Relaxed structures: Fm-3m ScSe(100) on Pnma NaMgF3(010)

2 cells of ScSe(100) on 1 of NaMgF3(010), with [010] along [001]; the film is strained by −0.2% and −3.4% in the plane and +0.7% along its normal. The learned potential PET-MAD placed the film on the substrate, for up to three pairs of terminations. DFT then relaxed up to 6 Å on each side of the interface, with the rest of the substrate held and the rest of the film rigid, and the same atoms of each slab alone.

The interface (30 F, 10 Mg, 10 Na, 10 Sc and 10 Se atoms), relaxed in r2SCAN+rVV10:
70
Lattice="5.2688 0 0 0 5.4421 0 0 0 44.8" pbc="T T F"
F 3.749 1.197 6.934
F 4.151 3.922 6.923
Mg 5.191 0.027 7.391
Mg 2.713 2.751 7.391
F 1.153 1.542 7.624
F 1.48 4.262 7.622
Na 2.526 0.273 9.184
Na 0.113 2.989 9.184
F 3.151 2.574 9.268
F 4.751 5.287 9.267
F 1.056 1.612 10.749
F 1.578 4.332 10.748
Mg 2.636 2.719 11.164
Mg 5.268 5.439 11.164
F 3.689 1.108 11.549
F 4.214 3.83 11.555
F 0.509 0.173 13.059
Na 5.195 2.425 13.059
F 2.125 2.894 13.059
Na 2.708 5.146 13.059
F 3.683 1.101 14.566
F 4.22 3.822 14.566
Mg 0 0 14.947
Mg 2.634 2.721 14.947
F 1.048 1.62 15.328
F 1.586 4.341 15.328
Na 2.56 0.296 16.835
F 3.143 2.548 16.835
Na 0.074 3.017 16.835
F 4.76 5.269 16.835
F 1.048 1.62 18.342
F 1.586 4.341 18.342
Mg 0 0 18.723
Mg 2.634 2.721 18.723
F 3.683 1.101 19.104
F 4.22 3.822 19.104
F 0.469 0.158 20.624
Na 5.205 2.438 20.626
F 2.164 2.879 20.624
Na 2.698 5.159 20.626
F 3.675 1.097 22.209
F 4.227 3.818 22.209
Mg 0.022 0.011 22.55
Mg 2.611 2.732 22.55
F 1.015 1.656 22.804
F 1.619 4.377 22.805
Na 2.71 0.293 24.183
Na 5.192 3.014 24.183
F 2.938 2.552 24.494
F 4.964 5.274 24.494
Se 0.056 2.527 26.805
Se 2.575 5.248 26.805
Sc 2.698 2.539 26.971
Sc 5.202 5.26 26.971
Sc 0.008 2.538 29.539
Sc 2.621 5.259 29.539
Se 2.641 2.538 29.641
Se 5.258 5.259 29.641
Sc 2.632 2.541 32.346
Se 5.266 2.541 32.346
Se 2.632 5.262 32.346
Sc 5.266 5.262 32.346
Se 2.626 2.529 34.998
Se 5.261 5.25 34.998
Sc 5.262 2.528 35.183
Sc 2.628 5.25 35.183
Sc 2.625 2.535 37.572
Sc 5.259 5.256 37.572
Se 5.259 2.533 37.982
Se 2.624 5.254 37.982

The slab of Pnma NaMgF3(010) alone (30 F, 10 Mg and 10 Na atoms), relaxed in r2SCAN+rVV10:
50
Lattice="5.2688 0 0 0 5.4421 0 0 0 30.72" pbc="T T F"
F 3.749 1.197 6.616
F 4.151 3.922 6.605
Mg 5.191 0.027 7.073
Mg 2.713 2.751 7.074
F 1.153 1.542 7.306
F 1.48 4.262 7.304
Na 2.526 0.273 8.866
F 3.151 2.574 8.95
Na 0.113 2.989 8.866
F 4.751 5.287 8.949
F 1.056 1.612 10.431
F 1.578 4.332 10.43
Mg 2.636 2.719 10.845
Mg 5.268 5.439 10.845
F 3.689 1.108 11.231
F 4.214 3.83 11.237
F 0.509 0.173 12.741
Na 5.195 2.425 12.741
F 2.125 2.894 12.741
Na 2.708 5.146 12.741
F 3.683 1.101 14.248
F 4.22 3.822 14.248
Mg 0 0 14.629
Mg 2.634 2.721 14.629
F 1.048 1.62 15.01
F 1.586 4.341 15.01
Na 2.56 0.296 16.517
F 3.143 2.548 16.517
Na 0.074 3.017 16.517
F 4.76 5.269 16.517
F 1.048 1.62 18.024
F 1.586 4.341 18.024
Mg 0 0 18.405
Mg 2.634 2.721 18.405
F 3.683 1.101 18.786
F 4.22 3.822 18.786
F 0.497 0.168 20.309
Na 5.192 2.422 20.3
F 2.137 2.889 20.309
Na 2.71 5.144 20.298
F 3.664 1.084 21.838
F 4.239 3.805 21.839
Mg 0.009 0.005 22.223
Mg 2.624 2.726 22.223
F 1.014 1.653 22.565
F 1.619 4.374 22.567
Na 2.708 0.322 23.958
Na 5.194 3.043 23.957
F 3.046 2.537 24.116
F 4.856 5.258 24.116

The strained slab of Fm-3m ScSe(100) alone (10 Sc and 10 Se atoms), relaxed in r2SCAN+rVV10:
20
Lattice="5.2688 0 0 0 5.4421 0 0 0 25.6" pbc="T T F"
Se 5.264 2.555 7.041
Se 2.63 5.276 7.041
Sc 2.63 2.555 7.539
Sc 5.264 5.276 7.539
Sc 5.266 2.555 9.849
Sc 2.632 5.276 9.849
Se 2.632 2.556 10.146
Se 5.267 5.277 10.146
Se 0 2.562 12.806
Sc 2.634 2.562 12.806
Sc 0 5.283 12.806
Se 2.634 5.283 12.806
Se 2.629 2.55 15.458
Se 5.263 5.271 15.458
Sc 5.265 2.549 15.644
Sc 2.631 5.27 15.644
Sc 2.627 2.555 18.033
Sc 5.262 5.276 18.033
Se 5.261 2.554 18.443
Se 2.627 5.275 18.443

The interface (30 F, 10 Mg, 10 Na, 10 Sc and 10 Se atoms), relaxed in r2SCAN+rVV10:
70
Lattice="5.2688 0 0 0 5.4421 0 0 0 44.8" pbc="T T F"
F 3.044 2.548 7.006
F 4.857 5.267 7.007
Na 2.703 0.33 7.182
Na 5.2 3.05 7.178
F 1.023 1.641 8.55
F 1.608 4.364 8.552
Mg 0.01 0.006 8.906
Mg 2.622 2.728 8.905
F 3.666 1.087 9.284
F 4.236 3.808 9.286
F 0.498 0.169 10.816
Na 5.188 2.422 10.834
F 2.134 2.887 10.816
Na 2.712 5.144 10.832
F 3.683 1.101 12.339
F 4.22 3.822 12.339
Mg 0 0 12.719
Mg 2.634 2.721 12.719
F 1.048 1.62 13.1
F 1.586 4.341 13.1
Na 2.56 0.296 14.608
F 3.143 2.548 14.608
Na 0.074 3.017 14.608
F 4.76 5.269 14.608
F 1.048 1.62 16.115
F 1.586 4.341 16.115
Mg 0 0 16.496
Mg 2.634 2.721 16.496
F 3.683 1.101 16.877
F 4.22 3.822 16.877
F 0.509 0.173 18.384
Na 5.195 2.425 18.384
F 2.125 2.894 18.384
Na 2.708 5.146 18.384
F 3.685 1.108 19.89
F 4.218 3.829 19.89
Mg 5.261 0.004 20.285
Mg 2.642 2.725 20.285
F 1.058 1.615 20.677
F 1.575 4.337 20.678
Na 2.511 0.321 22.199
F 3.194 2.551 22.187
Na 0.121 3.042 22.197
F 4.706 5.271 22.186
F 1.053 1.607 23.646
F 1.577 4.327 23.646
Mg 5.226 0.03 24.056
Mg 2.674 2.751 24.056
F 3.44 0.945 24.503
F 4.459 3.666 24.506
Se 0.164 0.629 26.681
Se 2.462 3.348 26.681
Sc 2.815 0.63 26.863
Sc 5.081 3.354 26.862
Sc 0.018 0.585 29.422
Sc 2.607 3.308 29.423
Se 2.648 0.59 29.53
Se 5.245 3.309 29.529
Sc 2.628 0.6 32.233
Se 5.263 0.6 32.233
Se 2.628 3.321 32.233
Sc 5.263 3.321 32.233
Se 2.623 0.588 34.885
Se 5.257 3.309 34.885
Sc 5.259 0.587 35.07
Sc 2.624 3.308 35.07
Sc 2.621 0.593 37.459
Sc 5.256 3.314 37.459
Se 5.255 0.592 37.869
Se 2.621 3.313 37.869

The slab of Pnma NaMgF3(010) alone (30 F, 10 Mg and 10 Na atoms), relaxed in r2SCAN+rVV10:
50
Lattice="5.2688 0 0 0 5.4421 0 0 0 30.72" pbc="T T F"
F 3.044 2.548 6.602
F 4.857 5.267 6.603
Na 2.703 0.33 6.778
Na 5.2 3.05 6.774
F 1.023 1.641 8.146
F 1.608 4.364 8.148
Mg 0.01 0.006 8.502
Mg 2.622 2.728 8.501
F 3.666 1.087 8.88
F 4.236 3.808 8.882
F 0.498 0.169 10.412
Na 5.188 2.422 10.43
F 2.134 2.887 10.412
Na 2.712 5.144 10.428
F 3.683 1.101 11.935
F 4.22 3.822 11.935
Mg 0 0 12.316
Mg 2.634 2.721 12.316
F 1.048 1.62 12.696
F 1.586 4.341 12.696
Na 2.56 0.296 14.204
F 3.143 2.548 14.204
Na 0.074 3.017 14.204
F 4.76 5.269 14.204
F 1.048 1.62 15.711
F 1.586 4.341 15.711
Mg 0 0 16.092
Mg 2.634 2.721 16.092
F 3.683 1.101 16.473
F 4.22 3.822 16.473
F 0.509 0.173 17.98
Na 5.195 2.425 17.98
F 2.125 2.894 17.98
Na 2.708 5.146 17.98
F 3.691 1.109 19.48
F 4.213 3.829 19.481
Mg 2.637 2.717 19.878
Mg 5.266 5.438 19.878
F 1.055 1.611 20.295
F 1.579 4.332 20.296
F 3.157 2.565 21.772
F 4.745 5.285 21.771
Na 2.52 0.261 21.875
Na 0.113 2.984 21.867
F 1.153 1.533 23.402
F 1.477 4.254 23.403
Mg 5.187 0.022 23.652
Mg 2.712 2.744 23.652
F 3.74 1.184 24.1
F 4.158 3.907 24.103
